Relaxed structures: amorphous C76B14Si10 at 2.551 g/cm³

A learned potential made each cell by melting and quenching, and DFT then relaxed it at 0 K.

A cell of the glass, at a fixed density (14 B, 76 C and 10 Si atoms), relaxed in r2SCAN+rVV10:
100
Lattice="9.5666 0 0 0 9.5666 0 0 0 9.5666" pbc="T T T"
C 5.24 4.214 0.131
C 0.026 0.383 0.208
C 6.119 6.447 0.238
C 5.6 2.814 0.336
C 3.334 5.811 0.28
Si 7.663 7.491 0.311
C 6.32 5.023 0.418
C 6.839 0.565 0.518
C 7.077 2.915 0.791
B 0.944 8.654 0.783
C 7.638 1.69 0.99
C 7.485 4.286 0.95
C 3.537 1.495 1.055
Si 4.42 7.033 1.086
C 7.17 8.963 1.318
C 4.773 2.011 1.374
B 8.791 5.062 1.408
C 8.839 1.037 1.562
C 8.57 6.648 1.636
C 0.314 7.442 1.848
C 1.771 9.511 1.958
C 2.744 0.914 2.103
C 0.609 4.957 2.249
C 1.19 6.277 2.33
C 8.185 9.416 2.432
B 0.456 1.444 2.484
Si 5.847 8.42 2.491
C 5.221 1.837 2.892
C 1.399 2.58 2.923
C 1.445 3.948 2.883
B 2.586 6.114 2.911
C 3.941 6.929 2.879
C 9.424 8.483 2.999
B 7.961 6.765 3.112
C 3.939 3.944 3.232
C 0.943 9.531 3.189
C 2.618 1.707 3.379
C 5.086 4.663 3.394
C 5.69 0.366 3.527
C 6.389 2.665 3.457
C 2.651 4.634 3.53
C 6.444 6.93 3.501
C 3.954 2.455 3.604
C 5.057 6.119 3.571
C 7.337 0.392 3.777
C 6.269 3.986 3.863
C 7.359 1.849 4.037
C 9.072 7.493 4.179
B 1.714 0.679 4.375
Si 3.479 7.9 4.449
C 7.062 4.486 4.988
C 6.369 7.016 5.029
C 4.095 2.57 5.057
C 2.64 4.627 5.091
C 4.869 6.624 5.075
Si 1.265 7.176 5.088
C 7.747 9.398 5.226
Si 4.876 0.042 5.272
C 7.816 2.168 5.3
C 8.772 8.302 5.506
C 7.12 5.791 5.559
C 7.738 3.497 5.75
C 3.472 3.651 5.697
C 1.339 0.443 5.843
C 4.662 1.707 5.941
C 2.103 5.618 5.908
B 6.748 8.246 5.982
C 8.072 0.996 6.079
C 0.652 8.695 6.203
C 7.924 6.099 6.685
C 7.997 7.592 6.836
C 5.322 8.574 6.778
Si 4.517 6.788 6.863
C 1.777 1.345 6.958
C 8.346 3.753 6.983
C 3.825 3.536 7.053
C 2.703 5.715 7.246
C 4.509 2.242 7.321
C 8.499 1.075 7.434
C 0.987 2.289 7.546
C 8.535 5.059 7.456
B 8.947 2.528 7.698
B 0.446 8.414 7.771
B 3.141 1.488 7.858
C 3.481 4.581 7.85
C 8.429 8.134 8.193
B 5.396 9.04 8.237
C 8.812 0.019 8.394
B 5.481 1.962 8.539
B 5.198 6.959 8.68
C 0.62 2.931 8.771
Si 1.879 6.339 8.83
Si 2.947 9.162 8.785
C 6.106 0.623 8.904
C 1.501 8.116 8.87
Si 0.09 4.788 8.966
C 3.964 4.772 9.203
C 4.432 8.232 9.249
C 2.77 1.378 9.367
B 1.121 1.565 9.396

A cell of the glass, at a fixed density (14 B, 76 C and 10 Si atoms), relaxed in r2SCAN+rVV10:
100
Lattice="9.5666 0 0 0 9.5666 0 0 0 9.5666" pbc="T T T"
C 4.203 9.166 0.047
Si 7.924 0.19 0.071
B 0.679 2.008 0.132
C 9.162 5.618 0.094
B 6.975 2.208 0.177
C 4.303 3.636 0.192
C 1.651 8.665 0.205
C 9.434 3.275 0.337
C 0.524 4.506 0.346
C 1.947 4.67 0.258
C 6.569 6.678 0.323
B 3.121 8.148 0.406
C 2.25 2.2 0.472
C 2.805 3.621 0.492
B 5.298 2.529 0.609
C 5.604 5.62 0.709
B 7.868 5.81 0.866
C 3.023 6.704 1.024
C 4.875 0.024 1.177
C 4.577 1.47 1.519
C 3 1.52 1.603
Si 0.678 8.217 1.762
B 8.44 8.854 1.764
Si 6.998 7.626 1.962
C 5.369 5.363 2.166
C 3.029 6.049 2.379
C 5.609 8.918 2.384
C 7.693 5.83 2.476
C 0.604 6.532 2.578
C 8.61 0.469 2.735
C 2.678 0.649 2.667
C 7.515 1.314 2.944
C 4.207 5.442 2.906
C 5.006 1.468 2.974
C 9.056 5.729 2.983
C 1.784 5.856 2.955
C 6.22 0.629 3.147
C 7.706 2.707 3.105
C 6.518 3.494 3.113
C 6.532 5.009 3.075
C 1.442 9.516 3.091
C 0.268 0.875 3.192
Si 2.094 2.916 3.295
C 5.319 2.83 3.493
C 8.994 3.209 3.514
C 4.6 8.737 3.516
C 3.858 0.525 3.562
C 9.53 4.515 3.555
C 0.455 2.177 3.811
C 1.445 4.668 3.755
C 4.501 4.947 4.404
C 4.682 7.742 4.445
C 4.465 3.435 4.464
C 5.982 5.442 4.544
B 1.594 9.008 4.627
C 3.178 2.705 4.739
C 5.959 6.951 4.652
B 6.147 0.33 4.793
B 3.518 1.144 5.028
B 2.192 4.557 5.159
C 1.423 7.626 5.16
C 7.085 7.575 5.18
B 5.539 2.579 5.423
Si 3.196 7.151 5.484
C 6.797 4.752 5.643
C 3.519 5.353 5.559
C 7.024 8.946 5.62
C 2.153 0.48 5.695
C 5.077 1.112 5.676
Si 0.904 1.883 5.736
B 8.331 6.762 5.665
C 2.25 3.27 5.997
C 6.654 3.397 6.025
B 0.409 6.96 6.046
C 7.832 5.454 6.25
C 3.905 4.744 6.962
C 7.322 9.304 7.015
Si 5.3 0.028 7.132
C 3.187 3.534 7.142
Si 8.484 1.337 7.219
C 7.369 2.905 7.175
C 3.157 7.664 7.304
C 4.62 7.786 7.264
Si 2.451 9.386 7.401
C 8.27 5.089 7.53
C 0.764 6.453 7.485
C 5.401 6.737 7.749
C 4.814 5.395 7.952
C 7.847 3.866 8.105
B 2.153 6.709 8.138
C 9.287 5.873 8.233
C 7.22 8.531 8.279
C 4.018 0.535 8.407
Si 3.52 2.318 8.549
C 6.504 7.287 8.567
C 1.148 9.416 8.735
C 0.013 0.83 8.858
C 4.934 4.888 9.273
C 8.059 3.283 9.431
C 2.447 6.026 9.556

A cell of the glass, at a fixed density (14 B, 76 C and 10 Si atoms), relaxed in r2SCAN+rVV10:
100
Lattice="9.5666 0 0 0 9.5666 0 0 0 9.5666" pbc="T T T"
C 7.99 6.844 0.149
C 2.11 0.537 0.152
C 1.063 9.186 0.352
Si 3.832 0.028 0.757
C 9.364 4.232 0.793
C 0.658 5.521 0.917
Si 5.855 5.122 0.972
B 9.169 6.714 1.063
B 4.653 1.835 1.212
Si 3.584 4.938 1.228
C 6.836 6.712 1.282
B 7.113 2.496 1.365
Si 2.82 2.686 1.419
C 9.285 3.313 1.788
C 6.115 7.877 1.781
C 8.494 2.094 1.873
Si 1.157 8.361 2.138
C 6.79 9.069 2.061
C 8.223 9.144 2.07
C 6.336 3.77 2.215
C 8.952 0.842 2.307
Si 4.267 7.879 2.334
C 8.937 7.852 2.266
C 5.543 2.532 2.364
Si 1.612 6.032 2.538
B 7.91 6.612 2.517
B 0.915 0.78 2.654
C 3.487 6.158 2.68
C 1.653 2.188 2.785
B 0.756 3.436 2.87
C 7.029 4.339 3.408
C 7.951 5.429 3.404
Si 6.217 0.249 3.6
C 5.465 1.963 3.739
C 0.884 4.717 3.81
C 4.667 8.781 3.933
B 2.092 1.403 4.015
B 3.719 5.728 4.131
Si 3.936 0.921 4.315
B 9.077 5.078 4.399
C 6.849 3.744 4.686
C 3.106 4.527 4.839
C 5.254 7.774 4.814
C 6.092 2.622 4.88
C 1.767 4.28 4.864
C 4.661 6.52 5.042
C 7.263 9.218 5.007
C 1.208 0.904 5.132
C 6.569 8.023 5.326
C 9.345 1.094 5.439
C 8.58 9.387 5.445
C 7.376 4.541 5.845
C 7.269 6.977 5.925
C 8.826 4.698 6.021
C 5.263 5.668 5.976
C 9.27 8.277 6.033
C 1.789 9.487 6.033
C 3.979 1.071 6.13
C 8.819 2.168 6.085
C 1.395 3.57 6.08
C 3.549 4.034 6.085
C 6.651 5.722 6.107
C 6.16 2.08 6.225
C 8.604 7.087 6.25
C 1.067 8.365 6.448
C 9.562 3.421 6.53
C 3.047 0.125 6.622
C 4.633 4.592 6.656
C 5.123 1.377 6.823
C 2.535 3.354 6.835
B 7.506 2.073 6.9
C 9.094 5.906 6.978
C 1.674 7.348 7.231
C 3.509 8.828 7.626
C 2.96 7.561 7.745
B 0.86 6.18 7.775
C 5.061 4.202 7.957
B 2.974 2.696 8.148
C 9.562 3.325 8.091
C 5.339 0.881 8.226
C 6.743 0.437 8.301
Si 7.81 5.539 8.422
C 6.967 8.679 8.417
C 7.652 1.559 8.471
C 4.454 3.086 8.517
C 3.657 6.542 8.515
C 5.086 6.544 8.529
B 5.615 7.989 8.496
C 4.563 9.181 8.537
C 0.536 2.061 8.652
C 5.908 5.22 8.655
C 9.084 1.127 8.814
C 1.933 1.809 9.007
C 8.889 4.115 8.963
B 8.23 8.288 9.106
C 1.42 5.759 9.185
C 5.289 2.101 9.273
C 2.798 5.734 9.311
C 9.358 9.355 9.278
C 6.776 2.272 9.512

A cell of the glass, at a fixed density (14 B, 76 C and 10 Si atoms), relaxed in r2SCAN+rVV10:
100
Lattice="9.5666 0 0 0 9.5666 0 0 0 9.5666" pbc="T T T"
C 2.516 0.116 0.197
C 3.624 0.9 0.523
C 7.311 1.438 0.451
C 0.634 1.245 0.864
C 4.211 6.974 0.906
C 5.179 7.974 0.854
C 0.492 3.796 1.015
C 0.827 6.977 1.004
C 1.418 9.564 1.28
C 5.39 3.417 1.414
C 7.64 5.352 1.361
B 0.394 8.416 1.355
C 0.917 2.431 1.469
B 8.698 4.132 1.715
C 7.291 1.038 1.766
C 3.763 1.515 1.797
C 1.889 6.239 1.959
B 1.346 4.718 2.139
C 3.441 6.508 2.104
Si 8.842 6.584 2.084
B 5.95 8.398 2.095
C 4.592 2.623 2.247
Si 5.995 4.898 2.353
C 8.655 8.466 2.426
C 7.262 9.259 2.471
C 1.826 0.199 2.705
C 1.767 2.471 2.67
C 2.766 1.285 2.845
B 7.395 2.141 2.831
C 8.373 3.364 3.006
C 4.26 5.62 3.055
C 0.847 6.052 3.055
C 2.027 3.839 3.236
C 5.129 8.091 3.319
C 4.051 7.095 3.449
C 4.368 2.95 3.737
C 9.325 8.81 3.73
C 1.003 9.376 3.818
B 3.53 4.393 3.929
B 7.274 4.362 3.898
C 6.736 0.137 4.009
C 9.255 2.73 4.046
C 5.267 9.271 4.011
C 1.158 2.827 4.086
C 7.11 1.604 4.251
B 3.435 1.759 4.261
C 0.837 6.268 4.394
C 3.056 7.578 4.387
Si 5.955 2.954 4.697
C 7.778 5.566 4.748
C 3.041 8.883 4.716
C 4.13 0.289 4.78
C 8.437 1.992 4.952
B 9.006 6.322 5.01
C 8.605 8.507 4.973
C 1.936 6.918 5.128
C 7.29 8.922 5.136
C 2.117 2.215 5.159
C 1.696 9.306 5.182
C 3.445 4.899 5.67
C 1.789 1.009 6.027
Si 7.67 4.239 5.951
C 9.308 7.809 6.02
C 1.257 8.06 5.979
C 2.686 6.078 6.108
C 4.278 0.289 6.281
Si 2.162 3.677 6.332
B 8.753 1.631 6.426
C 6.612 8.718 6.371
C 6.079 3.34 6.544
C 0.57 1.149 6.862
C 5.395 9.41 6.929
C 2.999 0.736 7.062
Si 4.721 4.462 7.113
C 8.495 7.24 7.066
C 7.138 7.68 7.168
Si 9.542 4.307 7.418
C 2.572 6.605 7.409
B 1.986 8.019 7.414
C 7.731 1.741 7.616
C 6.599 2.563 7.663
C 3.598 1.791 7.924
C 3.338 3.18 7.884
C 8.937 6.146 7.966
C 0.806 0.635 8.108
B 6.202 7.18 8.305
C 2.113 9.412 8.28
C 5.459 5.66 8.407
C 5.236 9.488 8.391
B 2.375 4.165 8.589
C 2.781 5.695 8.585
C 4.559 1.183 8.922
C 8.173 1.271 8.933
C 0.841 4.143 9.133
Si 7.332 5.783 9.129
Si 0.938 6.04 9.051
C 5.525 8.348 9.058
C 9.52 0.974 9.185
B 4.155 6.096 9.206
Si 5.897 2.495 9.44
